Relaxed structures from a DFT study of these cases:
- butanethiol adsorbed on amorphous Si2N2O with 1.7 NH2, 3.4 OH and 3.4 NH per nm²
- the reaction NH2* + BuSH → SBu* + NH3 (BuSH = butanethiol) on amorphous Si2N2O with 1.7 NH2, 3.4 OH and 3.4 NH per nm²
- the reaction BuSH → SBu* + H* (by S-H scission, opening one of the surface's Si-N bonds; BuSH = butanethiol) on amorphous Si2N2O with 1.7 NH2, 3.4 OH and 3.4 NH per nm²
- the reaction OH* + BuSH → SBu* + H2O (BuSH = butanethiol) on amorphous Si2N2O with 1.7 NH2, 3.4 OH and 3.4 NH per nm²

They can include metastable forms and reference structures, such as a clean host or a free molecule. Learned potentials proposed many of the starting structures, and made any amorphous part.

A slab (C4H34N38O18SSi35), relaxed in r2SCAN+rVV10 with the first 43 atoms held:
130
Lattice="10.922 0 0 0.0679 10.7905 0 0 0 32.5" pbc="T T F"
H 0.708 9.594 6
H 10.115 7.177 6.79
N 0.896 10.101 6.853
H 7.608 5.787 6.981
H 4.85 7.588 7.139
H 3.106 3.447 7.18
H 0.412 4.178 7.15
H 6.426 8.573 7.28
H 3.903 5.499 7.486
H 7.761 3.693 7.649
O 9.733 1.228 7.785
H 4.053 0.94 7.923
N 7.094 8.241 7.956
Si 10.594 10.637 7.956
N 2.712 3.195 8.079
Si 4.576 6.609 8.206
Si 7.427 6.565 8.23
Si 10.137 7.73 8.165
N 9.49 9.339 8.226
N 7.232 0.273 8.261
Si 1.631 9.395 8.302
H 3.095 9.39 8.338
N 7.762 3.068 8.436
Si 1.142 3.917 8.402
H 6.286 0.528 8.525
Si 8.35 1.5 8.583
N 0.922 7.84 8.628
Si 3.59 1.934 8.909
Si 7.85 9.495 8.861
N 6.018 6.035 9.082
N 8.939 6.819 9.06
N 0.775 10.541 9.269
N 3.588 7.161 9.469
O 0.424 2.97 9.571
N 1.164 5.246 9.554
Si 1.85 6.815 9.665
O 4.874 2.335 9.835
O 2.588 1.441 10.069
Si 8.107 3.356 10.133
N 8.503 1.684 10.304
N 9.365 4.446 10.44
Si 9.002 6.091 10.548
Si 0.161 4.258 10.594
Si 1.456 0.442 10.608
N 7.655 9.661 10.613
Si 6.163 5.467 10.73
N 6.686 3.829 10.953
Si 3.831 7.175 11.186
Si 7.767 0.539 11.259
Si 5.567 2.567 11.29
O 10.334 6.609 11.293
N 2.1 7.255 11.346
O 2.448 10.034 11.267
N 7.524 6.31 11.39
O 4.797 5.894 11.5
N 0.433 1.043 11.885
N 6.265 1.11 11.974
O 4.387 8.378 12.133
Si 1.796 8.78 12.06
N 0.128 9.11 12.066
O 4.593 3.363 12.294
N 0.42 4.023 12.322
Si 7.958 9.212 12.323
N 8.797 10.731 12.542
Si 10.422 7.642 12.554
Si 10.467 10.617 12.683
Si 0.833 2.422 12.869
Si 8.01 6.414 13.032
N 8.824 7.919 12.977
N 2.453 2.231 13.334
N 6.625 9.331 13.414
Si 5.917 0.179 13.453
Si 3.688 3.37 13.605
Si 3.968 8.988 13.639
Si 10.741 5.074 13.717
N 0.362 6.745 13.706
N 2.299 8.681 13.711
N 8.98 5.159 13.766
N 4.302 10.686 13.764
O 3.198 4.822 14.109
O 10.891 2.147 14.255
N 6.869 6.464 14.285
O 10.74 10.468 14.307
Si 3.242 1.138 14.435
O 6.591 0.98 14.719
Si 6.433 8.093 14.697
O 6.79 3.705 14.785
Si 1.372 7.676 14.777
N 4.382 2.421 14.884
N 4.753 8.204 14.933
Si 7.677 5.058 14.981
N 0.625 4.566 15.144
Si 0.329 0.885 15.233
H 4.22 7.432 15.337
Si 6.041 2.376 15.367
N 2.007 0.717 15.542
Si 2.257 5.011 15.46
H 0.336 3.696 15.562
H 10.79 9.089 15.556
N 2.363 6.682 15.775
O 0.516 8.472 15.919
O 7.3 8.435 16.043
H 2.261 0.153 16.348
H 3.354 3.391 16.482
H 4.622 9.531 16.47
H 9.522 0.965 16.632
N 8.029 5.237 16.623
H 6.979 9.171 16.576
O 10.484 0.984 16.656
O 2.824 4.166 16.726
H 2.187 6.904 16.75
H 8.455 6.101 16.926
N 6.414 2.313 17.028
H 8.367 4.447 17.152
H 4.936 7.247 17.511
H 6.109 1.512 17.564
H 6.305 3.158 17.571
S 4.576 10.191 17.663
H 5.13 4.853 18.123
H 2.893 8.576 18.222
C 4.772 7.537 18.553
C 3.898 8.777 18.603
H 3.161 6.148 18.906
H 5.761 7.771 18.961
C 5.017 5.109 19.179
C 4.16 6.36 19.305
H 6.014 5.27 19.596
H 3.786 9.142 19.626
H 4.562 4.256 19.685
H 4.024 6.624 20.359

A slab (C4H34N38O18SSi35), relaxed in r2SCAN+rVV10 with the first 43 atoms held:
130
Lattice="10.922 0 0 0.0679 10.7905 0 0 0 32.5" pbc="T T F"
H 0.708 9.594 6
H 10.115 7.177 6.79
N 0.896 10.101 6.853
H 7.608 5.787 6.981
H 4.85 7.588 7.139
H 3.106 3.447 7.18
H 0.412 4.178 7.15
H 6.426 8.573 7.28
H 3.903 5.499 7.486
H 7.761 3.693 7.649
O 9.733 1.228 7.785
H 4.053 0.94 7.923
N 7.094 8.241 7.956
Si 10.594 10.637 7.956
N 2.712 3.195 8.079
Si 4.576 6.609 8.206
Si 7.427 6.565 8.23
Si 10.137 7.73 8.165
N 9.49 9.339 8.226
N 7.232 0.273 8.261
Si 1.631 9.395 8.302
H 3.095 9.39 8.338
N 7.762 3.068 8.436
Si 1.142 3.917 8.402
H 6.286 0.528 8.525
Si 8.35 1.5 8.583
N 0.922 7.84 8.628
Si 3.59 1.934 8.909
Si 7.85 9.495 8.861
N 6.018 6.035 9.082
N 8.939 6.819 9.06
N 0.775 10.541 9.269
N 3.588 7.161 9.469
O 0.424 2.97 9.571
N 1.164 5.246 9.554
Si 1.85 6.815 9.665
O 4.874 2.335 9.835
O 2.588 1.441 10.069
Si 8.107 3.356 10.133
N 8.503 1.684 10.304
N 9.365 4.446 10.44
Si 9.002 6.091 10.548
Si 0.161 4.258 10.594
Si 1.458 0.441 10.608
N 7.653 9.656 10.613
Si 6.16 5.465 10.728
N 6.686 3.828 10.954
Si 3.834 7.178 11.187
Si 7.766 0.536 11.253
Si 5.568 2.564 11.29
O 10.335 6.606 11.294
N 2.102 7.254 11.347
O 2.447 10.033 11.268
N 7.523 6.307 11.383
O 4.794 5.891 11.497
N 0.436 1.042 11.889
N 6.265 1.105 11.961
O 4.389 8.381 12.133
Si 1.801 8.779 12.064
N 0.13 9.107 12.072
O 4.604 3.355 12.312
N 0.417 4.018 12.327
Si 7.956 9.215 12.328
N 8.799 10.731 12.535
Si 10.417 7.641 12.553
Si 10.466 10.614 12.681
Si 0.836 2.417 12.874
Si 7.991 6.412 13.025
N 8.817 7.913 12.975
N 2.453 2.234 13.345
N 6.634 9.347 13.43
Si 5.925 0.195 13.456
Si 3.689 3.371 13.617
Si 3.983 8.991 13.648
Si 10.741 5.074 13.712
N 0.359 6.743 13.704
N 2.308 8.681 13.714
N 8.976 5.161 13.77
N 4.31 10.697 13.757
O 3.183 4.822 14.111
O 10.906 2.144 14.27
N 6.839 6.45 14.261
O 10.724 10.466 14.308
Si 3.246 1.133 14.435
O 6.607 1.045 14.68
Si 6.438 8.097 14.702
Si 1.372 7.677 14.771
N 4.366 2.429 14.91
O 6.731 3.781 14.948
N 4.766 8.219 14.937
Si 7.701 5.086 14.994
Si 0.329 0.87 15.236
N 0.602 4.572 15.16
Si 6.023 2.379 15.414
H 4.229 7.46 15.351
N 2.013 0.669 15.53
H 0.338 3.671 15.528
Si 2.243 5.012 15.462
H 10.782 9.092 15.528
N 2.344 6.679 15.781
O 0.503 8.475 15.903
O 7.328 8.464 16.026
H 2.279 10.734 16.212
H 3.372 3.398 16.436
H 7.83 7.71 16.37
N 8.293 5.416 16.555
H 9.54 0.919 16.664
O 10.502 0.962 16.665
O 2.825 4.153 16.718
H 9.296 5.468 16.673
H 2.163 6.908 16.753
N 6.356 2.202 17.065
H 4.853 6.637 17.148
H 3.295 8.733 17.195
H 7.844 5.007 17.364
H 6.197 1.319 17.524
H 5.572 9.601 17.59
H 6.232 2.982 17.697
H 4.317 0.096 17.833
C 5.086 6.822 18.196
H 6.022 7.381 18.228
C 3.607 8.911 18.228
C 4.743 9.929 18.221
H 4.321 4.609 18.6
H 2.741 9.33 18.75
H 3.071 6.934 18.914
C 3.959 7.576 18.89
S 5.461 5.218 18.98
H 5.123 10.105 19.231
H 4.235 7.743 19.936

A slab (C4H34N38O18SSi35), relaxed in r2SCAN+rVV10 with the first 43 atoms held:
130
Lattice="10.922 0 0 0.0679 10.7905 0 0 0 32.5" pbc="T T F"
H 0.708 9.594 6
H 10.115 7.177 6.79
N 0.896 10.101 6.853
H 7.608 5.787 6.981
H 4.85 7.588 7.139
H 3.106 3.447 7.18
H 0.412 4.178 7.15
H 6.426 8.573 7.28
H 3.903 5.499 7.486
H 7.761 3.693 7.649
O 9.733 1.228 7.785
H 4.053 0.94 7.923
N 7.094 8.241 7.956
Si 10.594 10.637 7.956
N 2.712 3.195 8.079
Si 4.576 6.609 8.206
Si 7.427 6.565 8.23
Si 10.137 7.73 8.165
N 9.49 9.339 8.226
N 7.232 0.273 8.261
Si 1.631 9.395 8.302
H 3.095 9.39 8.338
N 7.762 3.068 8.436
Si 1.142 3.917 8.402
H 6.286 0.528 8.525
Si 8.35 1.5 8.583
N 0.922 7.84 8.628
Si 3.59 1.934 8.909
Si 7.85 9.495 8.861
N 6.018 6.035 9.082
N 8.939 6.819 9.06
N 0.775 10.541 9.269
N 3.588 7.161 9.469
O 0.424 2.97 9.571
N 1.164 5.246 9.554
Si 1.85 6.815 9.665
O 4.874 2.335 9.835
O 2.588 1.441 10.069
Si 8.107 3.356 10.133
N 8.503 1.684 10.304
N 9.365 4.446 10.44
Si 9.002 6.091 10.548
Si 0.161 4.258 10.594
Si 1.457 0.442 10.608
N 7.653 9.662 10.615
Si 6.164 5.467 10.73
N 6.686 3.829 10.953
Si 3.832 7.175 11.186
Si 7.767 0.54 11.26
Si 5.566 2.567 11.29
O 10.336 6.61 11.289
N 2.102 7.257 11.346
O 2.45 10.035 11.268
N 7.524 6.312 11.389
O 4.797 5.893 11.499
N 0.432 1.043 11.885
N 6.266 1.112 11.978
O 4.389 8.374 12.14
Si 1.799 8.782 12.06
N 0.13 9.111 12.064
O 4.587 3.362 12.288
N 0.419 4.02 12.323
Si 7.957 9.214 12.325
Si 10.423 7.643 12.549
N 8.797 10.732 12.543
Si 10.467 10.616 12.682
Si 0.831 2.419 12.871
Si 8.009 6.419 13.03
N 8.826 7.921 12.975
N 2.45 2.227 13.335
N 6.628 9.334 13.421
Si 5.92 0.181 13.46
Si 3.684 3.369 13.601
Si 3.97 8.985 13.646
Si 10.739 5.075 13.715
N 0.362 6.743 13.698
N 2.3 8.683 13.712
N 8.98 5.163 13.762
N 4.305 10.685 13.768
O 3.192 4.82 14.102
O 10.895 2.144 14.261
N 6.868 6.469 14.282
O 10.743 10.466 14.306
Si 3.245 1.137 14.434
O 6.591 0.986 14.727
Si 6.434 8.095 14.707
O 6.787 3.71 14.752
Si 1.37 7.672 14.77
N 4.381 2.423 14.88
N 4.753 8.211 14.947
Si 7.673 5.06 14.971
N 0.621 4.566 15.143
Si 0.333 0.879 15.234
Si 6.042 2.39 15.358
H 4.223 7.442 15.358
N 2.014 0.709 15.545
Si 2.255 5.01 15.456
H 10.777 9.081 15.538
H 0.332 3.695 15.559
N 2.36 6.68 15.765
O 0.503 8.466 15.907
O 7.301 8.43 16.054
H 2.251 0.122 16.339
H 4.684 9.706 16.441
H 3.365 3.4 16.478
H 9.531 0.93 16.64
N 8.019 5.231 16.617
H 6.956 9.151 16.599
O 10.492 0.97 16.659
O 2.827 4.169 16.722
H 2.192 6.899 16.741
H 8.433 6.102 16.917
N 6.415 2.38 17.019
H 8.392 4.446 17.131
H 6.304 3.249 17.523
H 6.13 1.598 17.59
H 2.369 8.693 17.747
S 4.881 10.183 17.699
H 4.765 7.808 17.93
H 0.485 7.139 18.359
C 4.372 8.636 18.526
H 2.883 6.364 18.665
C 2.867 8.524 18.708
C 0.939 7.01 19.345
C 2.453 7.168 19.276
H 2.517 9.327 19.365
H 4.89 8.622 19.486
H 0.661 6.024 19.722
H 0.498 7.761 20.004
H 2.89 7.043 20.273

A slab (C4H34N38O18SSi35), relaxed in r2SCAN+rVV10 with the first 43 atoms held:
130
Lattice="10.922 0 0 0.0679 10.7905 0 0 0 32.5" pbc="T T F"
H 0.708 9.594 6
H 10.115 7.177 6.79
N 0.896 10.101 6.853
H 7.608 5.787 6.981
H 4.85 7.588 7.139
H 3.106 3.447 7.18
H 0.412 4.178 7.15
H 6.426 8.573 7.28
H 3.903 5.499 7.486
H 7.761 3.693 7.649
O 9.733 1.228 7.785
H 4.053 0.94 7.923
N 7.094 8.241 7.956
Si 10.594 10.637 7.956
N 2.712 3.195 8.079
Si 4.576 6.609 8.206
Si 7.427 6.565 8.23
Si 10.137 7.73 8.165
N 9.49 9.339 8.226
N 7.232 0.273 8.261
Si 1.631 9.395 8.302
H 3.095 9.39 8.338
N 7.762 3.068 8.436
Si 1.142 3.917 8.402
H 6.286 0.528 8.525
Si 8.35 1.5 8.583
N 0.922 7.84 8.628
Si 3.59 1.934 8.909
Si 7.85 9.495 8.861
N 6.018 6.035 9.082
N 8.939 6.819 9.06
N 0.775 10.541 9.269
N 3.588 7.161 9.469
O 0.424 2.97 9.571
N 1.164 5.246 9.554
Si 1.85 6.815 9.665
O 4.874 2.335 9.835
O 2.588 1.441 10.069
Si 8.107 3.356 10.133
N 8.503 1.684 10.304
N 9.365 4.446 10.44
Si 9.002 6.091 10.548
Si 0.161 4.258 10.594
Si 1.457 0.441 10.608
N 7.654 9.657 10.615
Si 6.161 5.466 10.728
N 6.686 3.828 10.954
Si 3.833 7.179 11.188
Si 7.766 0.537 11.256
Si 5.567 2.564 11.29
O 10.334 6.607 11.293
N 2.102 7.256 11.347
O 2.448 10.035 11.271
N 7.522 6.309 11.385
O 4.796 5.893 11.499
N 0.431 1.042 11.883
N 6.264 1.105 11.964
O 4.388 8.378 12.141
Si 1.801 8.78 12.065
N 0.13 9.108 12.071
O 4.603 3.359 12.305
N 0.42 4.019 12.322
Si 7.958 9.215 12.328
N 8.799 10.731 12.539
Si 10.419 7.641 12.553
Si 10.467 10.616 12.682
Si 0.832 2.416 12.869
Si 7.996 6.413 13.027
N 8.82 7.914 12.976
N 2.452 2.226 13.327
N 6.634 9.344 13.43
Si 5.923 0.192 13.458
Si 3.682 3.369 13.606
Si 10.744 5.072 13.707
N 0.361 6.741 13.703
N 2.305 8.681 13.717
Si 3.978 8.989 13.654
N 8.978 5.155 13.757
N 4.309 10.693 13.773
O 3.177 4.818 14.104
O 10.89 2.147 14.256
N 6.86 6.451 14.281
O 10.74 10.468 14.306
Si 3.237 1.137 14.439
O 6.609 1.039 14.684
Si 6.446 8.098 14.702
Si 1.372 7.674 14.775
N 4.362 2.429 14.899
O 6.728 3.769 14.943
N 4.768 8.209 14.942
Si 7.71 5.065 14.987
Si 0.326 0.883 15.237
N 0.601 4.572 15.154
Si 6.011 2.371 15.408
H 4.237 7.442 15.354
N 2.003 0.719 15.543
H 0.329 3.68 15.537
Si 2.243 5.007 15.46
H 10.799 9.103 15.534
N 2.354 6.676 15.777
O 0.497 8.461 15.908
O 7.321 8.516 16.019
H 2.264 0.175 16.364
H 3.321 3.368 16.459
H 7.727 7.775 16.484
H 9.523 0.891 16.646
N 8.293 5.31 16.567
O 10.481 0.97 16.658
O 2.809 4.151 16.719
H 9.267 5.565 16.66
H 4.694 9.683 16.703
H 2.187 6.905 16.751
N 6.327 2.175 17.069
H 8.027 4.659 17.291
H 6.226 1.246 17.459
H 4.997 7.409 17.494
H 5.976 2.856 17.726
H 5.358 4.993 17.831
S 4.307 10.252 17.869
H 2.778 8.42 18.158
C 4.741 7.575 18.545
C 3.724 8.699 18.629
H 3.269 6.004 18.704
C 5.209 5.125 18.907
H 5.668 7.886 19.036
C 4.234 6.269 19.147
H 4.829 4.187 19.316
H 6.182 5.331 19.36
H 3.501 8.956 19.667
H 4.06 6.397 20.221

A slab (C4H34N38O18SSi35), relaxed in r2SCAN+rVV10 with the first 43 atoms held:
130
Lattice="10.922 0 0 0.0679 10.7905 0 0 0 32.5" pbc="T T F"
H 0.708 9.594 6
H 10.115 7.177 6.79
N 0.896 10.101 6.853
H 7.608 5.787 6.981
H 4.85 7.588 7.139
H 3.106 3.447 7.18
H 0.412 4.178 7.15
H 6.426 8.573 7.28
H 3.903 5.499 7.486
H 7.761 3.693 7.649
O 9.733 1.228 7.785
H 4.053 0.94 7.923
N 7.094 8.241 7.956
Si 10.594 10.637 7.956
N 2.712 3.195 8.079
Si 4.576 6.609 8.206
Si 7.427 6.565 8.23
Si 10.137 7.73 8.165
N 9.49 9.339 8.226
N 7.232 0.273 8.261
Si 1.631 9.395 8.302
H 3.095 9.39 8.338
N 7.762 3.068 8.436
Si 1.142 3.917 8.402
H 6.286 0.528 8.525
Si 8.35 1.5 8.583
N 0.922 7.84 8.628
Si 3.59 1.934 8.909
Si 7.85 9.495 8.861
N 6.018 6.035 9.082
N 8.939 6.819 9.06
N 0.775 10.541 9.269
N 3.588 7.161 9.469
O 0.424 2.97 9.571
N 1.164 5.246 9.554
Si 1.85 6.815 9.665
O 4.874 2.335 9.835
O 2.588 1.441 10.069
Si 8.107 3.356 10.133
N 8.503 1.684 10.304
N 9.365 4.446 10.44
Si 9.002 6.091 10.548
Si 0.161 4.258 10.594
Si 1.457 0.441 10.608
N 7.654 9.656 10.613
Si 6.161 5.465 10.728
N 6.686 3.828 10.954
Si 3.833 7.177 11.187
Si 7.766 0.535 11.253
Si 5.568 2.563 11.289
O 10.334 6.604 11.296
N 2.102 7.254 11.347
O 2.447 10.034 11.268
N 7.523 6.306 11.386
O 4.795 5.891 11.498
N 0.433 1.043 11.887
N 6.264 1.103 11.957
O 4.388 8.38 12.133
Si 1.801 8.779 12.063
N 0.13 9.106 12.069
O 4.605 3.356 12.309
N 0.416 4.02 12.327
Si 7.956 9.213 12.328
N 8.799 10.73 12.536
Si 10.417 7.641 12.554
Si 10.466 10.613 12.679
Si 0.833 2.417 12.872
Si 7.992 6.41 13.03
N 8.818 7.912 12.977
N 2.451 2.234 13.337
N 6.631 9.346 13.426
Si 5.922 0.193 13.451
Si 3.685 3.373 13.611
Si 3.982 8.989 13.649
Si 10.741 5.074 13.714
N 0.359 6.744 13.707
N 2.307 8.682 13.713
N 8.977 5.158 13.774
N 4.308 10.695 13.757
O 3.18 4.825 14.105
O 10.903 2.146 14.268
N 6.845 6.45 14.27
O 10.734 10.465 14.303
Si 3.244 1.135 14.429
O 6.602 1.047 14.672
Si 6.44 8.1 14.702
Si 1.374 7.679 14.773
N 4.361 2.432 14.904
N 4.766 8.212 14.935
O 6.73 3.778 14.967
Si 7.703 5.083 15.002
Si 0.331 0.872 15.234
N 0.605 4.575 15.161
Si 6.015 2.374 15.415
H 4.231 7.46 15.365
N 2.014 0.679 15.529
H 0.342 3.676 15.535
Si 2.246 5.017 15.46
H 10.786 9.094 15.535
N 2.353 6.684 15.781
O 0.507 8.475 15.908
O 7.328 8.488 16.02
H 2.287 10.771 16.236
H 3.365 3.387 16.416
H 7.808 7.738 16.397
N 8.294 5.398 16.566
H 9.541 0.91 16.662
O 10.503 0.956 16.663
O 2.828 4.147 16.709
H 9.295 5.485 16.68
H 2.182 6.921 16.752
N 6.326 2.162 17.067
H 5.43 6.779 17.272
H 4.487 9.095 17.298
H 7.868 4.945 17.364
H 6.19 1.259 17.494
H 6.189 2.918 17.724
H 2.193 9.461 18.246
H 4.276 4.708 18.347
H 3.094 0.139 18.431
C 5.414 6.802 18.363
C 4.33 9.091 18.381
H 3.315 7.19 18.553
H 6.372 7.215 18.685
C 3.078 9.883 18.734
H 5.214 9.568 18.819
C 4.258 7.646 18.874
S 5.401 5.087 18.986
H 2.888 9.873 19.81
H 4.243 7.62 19.968

A slab (C4H34N38O18SSi35), relaxed in r2SCAN+rVV10 with the first 43 atoms held:
130
Lattice="10.922 0 0 0.0679 10.7905 0 0 0 32.5" pbc="T T F"
H 0.708 9.594 6
H 10.115 7.177 6.79
N 0.896 10.101 6.853
H 7.608 5.787 6.981
H 4.85 7.588 7.139
H 3.106 3.447 7.18
H 0.412 4.178 7.15
H 6.426 8.573 7.28
H 3.903 5.499 7.486
H 7.761 3.693 7.649
O 9.733 1.228 7.785
H 4.053 0.94 7.923
N 7.094 8.241 7.956
Si 10.594 10.637 7.956
N 2.712 3.195 8.079
Si 4.576 6.609 8.206
Si 7.427 6.565 8.23
Si 10.137 7.73 8.165
N 9.49 9.339 8.226
N 7.232 0.273 8.261
Si 1.631 9.395 8.302
H 3.095 9.39 8.338
N 7.762 3.068 8.436
Si 1.142 3.917 8.402
H 6.286 0.528 8.525
Si 8.35 1.5 8.583
N 0.922 7.84 8.628
Si 3.59 1.934 8.909
Si 7.85 9.495 8.861
N 6.018 6.035 9.082
N 8.939 6.819 9.06
N 0.775 10.541 9.269
N 3.588 7.161 9.469
O 0.424 2.97 9.571
N 1.164 5.246 9.554
Si 1.85 6.815 9.665
O 4.874 2.335 9.835
O 2.588 1.441 10.069
Si 8.107 3.356 10.133
N 8.503 1.684 10.304
N 9.365 4.446 10.44
Si 9.002 6.091 10.548
Si 0.161 4.258 10.594
Si 1.456 0.442 10.608
N 7.653 9.662 10.615
Si 6.164 5.468 10.73
N 6.686 3.829 10.954
Si 3.832 7.176 11.186
Si 7.766 0.541 11.261
Si 5.566 2.568 11.29
O 10.336 6.611 11.287
N 2.102 7.257 11.346
O 2.45 10.036 11.268
N 7.524 6.312 11.389
O 4.798 5.895 11.5
N 0.432 1.044 11.884
N 6.266 1.113 11.98
O 4.388 8.374 12.14
Si 1.799 8.782 12.06
N 0.13 9.111 12.066
O 4.586 3.365 12.288
N 0.419 4.02 12.321
Si 7.957 9.214 12.326
Si 10.423 7.642 12.548
N 8.797 10.732 12.543
Si 10.467 10.617 12.682
Si 0.831 2.42 12.87
Si 8.01 6.419 13.03
N 8.827 7.921 12.975
N 2.45 2.228 13.334
N 6.628 9.333 13.423
Si 5.92 0.181 13.462
Si 3.684 3.37 13.601
Si 3.971 8.984 13.646
Si 10.74 5.074 13.713
N 0.364 6.741 13.695
N 2.3 8.682 13.712
N 8.981 5.162 13.76
N 4.305 10.685 13.77
O 3.192 4.821 14.106
O 10.893 2.146 14.259
N 6.871 6.468 14.283
O 10.742 10.47 14.306
Si 3.245 1.138 14.434
O 6.59 0.985 14.73
Si 6.435 8.093 14.709
O 6.792 3.708 14.754
Si 1.367 7.672 14.769
N 4.382 2.423 14.878
N 4.754 8.209 14.947
Si 7.677 5.058 14.971
N 0.621 4.565 15.143
Si 0.333 0.883 15.234
Si 6.042 2.39 15.36
H 4.224 7.441 15.361
N 2.013 0.714 15.545
Si 2.253 5.011 15.458
H 10.778 9.09 15.52
H 0.33 3.696 15.56
N 2.355 6.682 15.77
O 0.492 8.466 15.896
O 7.3 8.429 16.056
H 2.252 0.137 16.345
H 4.679 9.674 16.44
H 3.359 3.401 16.49
H 9.532 0.926 16.645
N 8.028 5.228 16.616
H 6.949 9.14 16.609
O 10.493 0.974 16.66
O 2.824 4.173 16.728
H 2.181 6.901 16.745
H 8.445 6.099 16.915
N 6.41 2.384 17.021
H 8.4 4.442 17.13
H 6.308 3.257 17.52
H 6.106 1.61 17.595
H 2.293 8.769 17.693
S 4.856 10.194 17.684
H 4.65 7.836 18.026
H 0.33 7.313 18.336
C 4.26 8.706 18.561
C 2.747 8.653 18.683
H 2.682 6.496 18.783
C 0.741 7.257 19.347
C 2.262 7.354 19.323
H 2.396 9.51 19.268
H 4.736 8.726 19.543
H 0.411 6.321 19.802
H 0.308 8.081 19.918
H 2.66 7.282 20.341

A slab (H24N38O18Si35), relaxed in r2SCAN+rVV10 with the first 43 atoms held:
115
Lattice="10.922 0 0 0.0679 10.7905 0 0 0 32.5" pbc="T T F"
H 0.708 9.594 6
H 10.115 7.177 6.79
N 0.896 10.101 6.853
H 7.608 5.787 6.981
H 4.85 7.588 7.139
H 3.106 3.447 7.18
H 0.412 4.178 7.15
H 6.426 8.573 7.28
H 3.903 5.499 7.486
H 7.761 3.693 7.649
O 9.733 1.228 7.785
H 4.053 0.94 7.923
N 7.094 8.241 7.956
Si 10.594 10.637 7.956
N 2.712 3.195 8.079
Si 4.576 6.609 8.206
Si 7.427 6.565 8.23
Si 10.137 7.73 8.165
N 9.49 9.339 8.226
N 7.232 0.273 8.261
Si 1.631 9.395 8.302
H 3.095 9.39 8.338
N 7.762 3.068 8.436
Si 1.142 3.917 8.402
H 6.286 0.528 8.525
Si 8.35 1.5 8.583
N 0.922 7.84 8.628
Si 3.59 1.934 8.909
Si 7.85 9.495 8.861
N 6.018 6.035 9.082
N 8.939 6.819 9.06
N 0.775 10.541 9.269
N 3.588 7.161 9.469
O 0.424 2.97 9.571
N 1.164 5.246 9.554
Si 1.85 6.815 9.665
O 4.874 2.335 9.835
O 2.588 1.441 10.069
Si 8.107 3.356 10.133
N 8.503 1.684 10.304
N 9.365 4.446 10.44
Si 9.002 6.091 10.548
Si 0.161 4.258 10.594
Si 1.458 0.439 10.609
N 7.653 9.66 10.61
Si 6.164 5.467 10.729
N 6.687 3.829 10.953
Si 3.831 7.171 11.188
Si 7.767 0.538 11.257
Si 5.567 2.568 11.288
O 10.335 6.609 11.292
N 2.101 7.253 11.347
O 2.449 10.032 11.269
N 7.524 6.309 11.392
O 4.795 5.887 11.497
N 0.435 1.039 11.889
N 6.268 1.113 11.973
O 4.386 8.366 12.143
Si 1.805 8.778 12.067
N 0.134 9.108 12.076
O 4.592 3.363 12.292
N 0.419 4.021 12.322
Si 7.959 9.207 12.315
N 8.797 10.726 12.537
Si 10.424 7.639 12.555
Si 10.466 10.613 12.683
Si 0.833 2.422 12.867
Si 8.008 6.411 13.035
N 8.824 7.916 12.974
N 2.451 2.236 13.334
Si 5.913 0.172 13.442
N 6.624 9.329 13.4
Si 3.687 3.372 13.603
Si 10.742 5.073 13.718
N 0.362 6.742 13.708
N 2.306 8.675 13.719
Si 3.979 8.972 13.657
N 4.301 10.68 13.741
N 8.982 5.155 13.764
O 3.199 4.821 14.113
O 10.901 2.148 14.261
N 6.868 6.455 14.292
O 10.714 10.472 14.315
Si 3.246 1.126 14.408
O 6.59 0.961 14.722
Si 6.441 8.097 14.692
O 6.816 3.683 14.801
Si 1.375 7.669 14.781
N 4.385 2.41 14.871
Si 7.684 5.054 14.983
N 4.774 8.216 14.954
N 0.625 4.563 15.144
Si 0.336 0.88 15.228
Si 6.039 2.363 15.359
H 4.248 7.471 15.408
N 2.019 0.664 15.511
Si 2.256 5.009 15.466
H 10.787 9.087 15.527
H 0.343 3.687 15.553
N 2.356 6.677 15.784
O 0.517 8.485 15.908
O 7.392 8.475 15.975
H 7.438 9.414 16.174
H 2.279 10.705 16.168
H 3.381 3.396 16.461
N 8.046 5.24 16.624
H 9.555 1.047 16.653
O 10.515 0.995 16.663
O 2.819 4.143 16.719
H 2.205 6.91 16.759
H 8.457 6.118 16.912
N 6.372 2.303 17.032
H 8.441 4.468 17.14
H 6.315 3.17 17.548
H 6.003 1.546 17.588
